Relaxed crystal structures

Rb2NbO3F (I4mm), relaxed in r2SCAN:
{"group": "I4mm", "cell": {"a": 3.998, "c": 14.518}, "sites": [["Rb", "2a", 0, 0, 0], ["Rb", "2a", 0, 0, 0.3097], ["Nb", "2a", 0, 0, 0.6486], ["O", "2a", 0, 0, 0.5238], ["O", "4b", 0, 0.5, 0.1635], ["F", "2a", 0, 0, 0.8045]]}

RbLiWO4 (Pc), relaxed in r2SCAN:
{"group": "Pn", "cell": {"a": 5.613, "b": 5.778, "c": 8.2, "beta": 89.74}, "sites": [["Rb", "2a", 0.5, 0.2799, 0.125], ["Li", "2a", 0.0023, 0.2786, 0.3761], ["W", "2a", 0.0047, 0.7826, 0.1265], ["O", "2a", 0.3097, 0.7623, 0.0682], ["O", "2a", 0.8224, 0.7298, 0.9538], ["O", "2a", 0.9505, 0.0661, 0.2028], ["O", "2a", 0.9396, 0.5764, 0.2815]]}

RbTaWN4 (Pc), relaxed in r2SCAN:
{"group": "Pn", "cell": {"a": 6.007, "b": 6.091, "c": 8.447, "beta": 90.04}, "sites": [["Rb", "2a", 0.5, 0.2302, 0.125], ["Ta", "2a", 0.0031, 0.2715, 0.3806], ["W", "2a", 0.0034, 0.7707, 0.1303], ["N", "2a", 0.2872, 0.758, 0.0465], ["N", "2a", 0.7962, 0.7456, 0.9695], ["N", "2a", 0.9666, 0.0383, 0.2302], ["N", "2a", 0.9645, 0.5483, 0.2766]]}

Rb2TiNF3 (Imm2), relaxed in r2SCAN:
{"group": "Imm2", "cell": {"a": 13.91, "b": 4.101, "c": 4.241}, "sites": [["Rb", "4c", 0.3512, 0, 0], ["Ti", "2a", 0, 0, 0.0431], ["N", "2a", 0, 0, 0.4398], ["F", "2b", 0, 0.5, 0.9735], ["F", "4c", 0.1439, 0, 0.9776]]}

Rb2WN2F2 (Fmm2), relaxed in r2SCAN:
{"group": "Fmm2", "cell": {"a": 14.046, "b": 5.826, "c": 5.954}, "sites": [["Rb", "8d", 0.353, 0, 0], ["W", "4a", 0, 0, 0.0344], ["N", "8c", 0, 0.2398, 0.2205], ["F", "8d", 0.1435, 0, 0.9784]]}

Rb2VO3F (Cm), relaxed in r2SCAN:
{"group": "Cm", "cell": {"a": 6.024, "b": 5.839, "c": 7.292, "beta": 113.4}, "sites": [["Rb", "2a", 0.678, 0, 0.321], ["Rb", "2a", 0.3722, 0, 0.7217], ["V", "2a", 0.0766, 0, 0.0377], ["O", "2a", 0.1254, 0, 0.2829], ["O", "4b", 0.2347, 0.227, 0.0139], ["F", "2a", 0.848, 0, 0.7502]]}

Rb2WS4 (Pnma), relaxed in r2SCAN:
{"group": "Pnma", "cell": {"a": 9.758, "b": 7.089, "c": 12.582}, "sites": [["Rb", "4c", 0.6574, 0.25, 0.3925], ["Rb", "4c", 0.9605, 0.25, 0.6686], ["W", "4c", 0.2465, 0.25, 0.4277], ["S", "4c", 0.0249, 0.25, 0.3947], ["S", "4c", 0.286, 0.25, 0.5993], ["S", "8d", 0.3412, -0.0002, 0.3573]]}

RbWPN4 (P63), relaxed in r2SCAN:
{"group": "P6_3", "cell": {"a": 5.522, "c": 9.086}, "sites": [["Rb", "2a", 0, 0, 0], ["P", "2b", "1/3", "2/3", 0.1706], ["W", "2b", "1/3", "2/3", 0.7907], ["N", "2b", "1/3", "2/3", -0.0072], ["N", "6c", 0.5601, 0.5828, 0.2278]]}

RbReSiN4 (P63), relaxed in r2SCAN:
{"group": "P6_3", "cell": {"a": 5.541, "c": 9.187}, "sites": [["Rb", "2a", 0, 0, 0], ["Si", "2b", "1/3", "2/3", 0.1746], ["Re", "2b", "1/3", "2/3", 0.7941], ["N", "2b", "1/3", "2/3", 0.9889], ["N", "6c", 0.5789, 0.587, 0.2329]]}

RbLiMoO4 (Pc), relaxed in r2SCAN:
{"group": "Pn", "cell": {"a": 5.596, "b": 5.76, "c": 8.186, "beta": 89.73}, "sites": [["Rb", "2a", 0.5, 0.2769, 0.125], ["Li", "2a", 0.003, 0.2778, 0.3771], ["Mo", "2a", 0.0056, 0.7814, 0.1273], ["O", "2a", 0.3097, 0.7611, 0.0695], ["O", "2a", 0.8241, 0.7297, 0.9553], ["O", "2a", 0.9524, 0.0639, 0.2037], ["O", "2a", 0.9399, 0.5757, 0.2812]]}
